Relaxed structures: Pbam Bi2Al4O9(010) on P4mm BaTiO3(110)

1 cell of Bi2Al4O9(010) on 2 of BaTiO3(110), with [001] along [1-10]; the film is strained by +4.9% and −0.9% in the plane and −1.7% along its normal. The learned potential PET-MAD placed the film on the substrate, for up to three pairs of terminations. DFT then relaxed up to 6 Å on each side of the interface, with the rest of the substrate held and the rest of the film rigid, and the same atoms of each slab alone.

The interface (20 Al, 14 Ba, 10 Bi, 87 O and 14 Ti atoms), relaxed in r2SCAN+rVV10:
145
Lattice="0 5.6231 0 -8.0758 0 0 0 0 56" pbc="T T F"
O -6.103 1.396 6.816
O -2.065 1.396 6.816
Ba -4.04 5.618 7.838
Ba -0.002 5.618 7.838
O -4.111 2.929 7.999
O -0.073 2.929 7.999
Ti -6.017 2.592 8.08
Ti -1.979 2.592 8.08
O -6.12 4.353 9.323
O -2.082 4.353 9.323
O -6.091 1.456 9.487
O -2.053 1.456 9.487
Ba -8.06 2.79 10.836
Ba -4.022 2.79 10.836
Ti -5.972 5.542 10.793
Ti -1.935 5.542 10.793
O -4.129 5.612 10.791
O -0.091 5.612 10.791
O -6.101 1.406 12.219
O -2.063 1.406 12.219
O -6.101 4.217 12.219
O -2.063 4.217 12.219
Ba -8.063 0 13.624
Ba -4.025 0 13.624
Ti -5.989 2.812 13.624
O -4.123 2.812 13.624
Ti -1.951 2.812 13.624
O -0.085 2.812 13.624
O -6.101 1.406 15.03
O -2.063 1.406 15.03
O -6.101 4.217 15.03
O -2.063 4.217 15.03
Ti -5.989 0 16.436
O -4.123 0 16.436
Ti -1.951 0 16.436
O -0.085 0 16.436
Ba -8.063 2.812 16.436
Ba -4.025 2.812 16.436
O -6.101 1.406 17.842
O -2.063 1.406 17.842
O -6.101 4.217 17.842
O -2.063 4.217 17.842
Ba -8.063 0 19.247
Ba -4.025 0 19.247
Ti -5.989 2.812 19.247
O -4.123 2.812 19.247
Ti -1.951 2.812 19.247
O -0.085 2.812 19.247
O -2.074 1.447 20.627
O -6.109 1.462 20.64
O -2.063 4.241 20.684
O -6.099 4.252 20.687
O -4.122 0.031 22.012
Ba -8.04 2.829 22.022
Ba -4.047 2.819 22.027
O -0.121 0.028 22.098
Ti -5.928 5.56 22.116
Ti -1.974 5.579 22.059
O -6.113 1.479 23.426
O -2.02 1.542 23.359
O -6.131 4.319 23.54
O -2.126 4.384 23.531
Ti -2.046 2.753 24.656
Ti -5.907 2.657 24.785
Ba -0.006 0.074 24.873
O -0.199 3.058 24.918
O -4.093 2.979 24.961
O -2.046 1.545 26.096
O -6.18 1.582 26.182
Ba -3.994 0.196 26.668
Bi -0.999 2.355 27.894
O -2.143 4.101 28.071
O -2.439 1.127 28.806
Al -1.944 5.199 29.462
O -0.174 5.229 29.907
O -0.254 2.443 30.076
Al -7.372 0.983 30.813
Al -7.351 3.84 30.817
O -3.004 4.85 30.822
O -6.106 5.207 31.142
O -6.198 2.396 31.157
Al -4.423 5.121 31.825
Bi -1.951 2.451 31.861
O -0.304 0.983 32.338
O -0.3 3.815 32.341
O -4.27 0.928 32.907
O -4.332 3.767 32.981
Bi -5.848 2.317 33.294
Al -0.519 5.211 33.42
O -2.207 2.38 34.029
O -2.196 5.18 33.96
Al -3.298 0.908 34.623
Al -3.296 3.832 34.624
O -7.333 5.174 34.625
O -4.392 2.369 35.188
O -4.402 5.185 35.319
Bi -0.695 2.376 35.898
Al -6.099 5.177 35.873
O -2.267 0.96 36.278
O -2.263 3.766 36.287
O -6.305 0.96 36.949
O -6.297 3.766 36.946
Bi -4.733 2.37 37.332
Al -2.063 5.18 37.357
O -0.367 5.182 37.912
O -0.356 2.369 38.042
Al -7.338 0.908 38.603
Al -7.334 3.832 38.604
O -3.301 5.184 38.602
O -6.243 2.372 39.169
O -6.232 5.182 39.299
Bi -1.861 2.368 39.879
Al -4.534 5.181 39.852
O -0.295 0.972 40.267
O -0.288 3.78 40.26
O -4.332 0.969 40.923
O -4.33 3.778 40.931
Bi -5.899 2.364 41.313
Al -0.494 5.183 41.34
O -2.191 5.18 41.894
O -2.201 2.373 42.024
Al -3.298 0.908 42.586
Al -3.296 3.832 42.586
O -7.333 5.174 42.587
O -4.392 2.369 43.151
O -4.414 5.178 43.251
Al -6.088 5.217 43.83
Bi -0.716 2.303 43.869
O -2.249 3.746 44.193
O -2.329 0.933 44.287
O -6.314 0.999 44.909
O -6.308 3.809 44.92
Bi -4.579 2.487 45.317
Al -2.181 5.106 45.338
O -0.404 2.407 45.985
O -0.537 5.214 46.069
O -3.66 4.741 46.215
Al -7.358 0.984 46.415
Al -7.38 3.857 46.426
O -6.448 5.242 47.268
O -6.594 2.452 47.384
Al -4.65 5.191 47.595
O -4.153 1.202 47.968
O -4.497 4.073 48.919
Bi -5.396 2.297 49.152

The strained slab of Pbam Bi2Al4O9(010) alone (20 Al, 10 Bi and 45 O atoms), relaxed in r2SCAN+rVV10:
75
Lattice="0 5.6231 0 -8.0758 0 0 0 0 34.56" pbc="T T F"
Bi -1.191 2.301 6.729
O -2.127 4.057 6.971
O -2.456 1.2 7.874
Al -1.962 5.194 8.277
O -0.043 2.453 8.525
O -0.161 5.244 8.608
Al -7.328 0.983 9.469
Al -7.306 3.859 9.458
O -2.949 4.76 9.664
O -6.074 5.214 9.816
O -6.201 2.407 9.89
Al -4.426 5.113 10.549
Bi -2.013 2.487 10.556
O -0.295 1.001 10.977
O -0.296 3.813 10.967
O -4.285 0.939 11.6
O -4.373 3.758 11.697
Bi -5.894 2.309 12.009
Al -0.519 5.219 12.06
O -2.196 5.182 12.635
O -2.223 2.389 12.698
Al -3.312 0.91 13.302
Al -3.311 3.834 13.303
O -7.348 5.176 13.303
O -4.407 2.371 13.867
O -4.416 5.187 13.997
Bi -0.709 2.378 14.577
Al -6.113 5.179 14.552
O -2.281 0.962 14.957
O -2.278 3.768 14.965
O -6.319 0.962 15.627
O -6.311 3.768 15.625
Bi -4.748 2.372 16.011
Al -2.078 5.182 16.035
O -0.381 5.184 16.59
O -0.37 2.37 16.721
Al -7.353 0.91 17.281
Al -7.349 3.834 17.283
O -3.315 5.186 17.281
O -6.257 2.374 17.847
O -6.247 5.184 17.977
Al -4.549 5.183 18.53
Bi -1.875 2.369 18.557
O -0.309 0.974 18.946
O -0.303 3.782 18.939
O -4.347 0.971 19.602
O -4.345 3.78 19.609
Bi -5.913 2.365 19.991
Al -0.508 5.185 20.019
O -2.205 5.182 20.573
O -2.216 2.375 20.703
Al -3.312 0.91 21.264
Al -3.311 3.834 21.265
O -7.348 5.176 21.266
O -4.407 2.371 21.829
O -4.429 5.18 21.93
Bi -0.731 2.305 22.548
Al -6.103 5.219 22.509
O -2.264 3.748 22.872
O -2.344 0.935 22.966
O -6.328 1.001 23.588
O -6.323 3.811 23.598
Bi -4.594 2.489 23.996
Al -2.196 5.107 24.017
O -0.419 2.409 24.664
O -0.552 5.216 24.748
O -3.675 4.743 24.894
Al -7.373 0.986 25.094
Al -7.394 3.858 25.105
O -6.463 5.244 25.946
O -6.609 2.454 26.062
Al -4.664 5.193 26.274
O -4.168 1.204 26.646
O -4.511 4.075 27.597
Bi -5.41 2.299 27.831
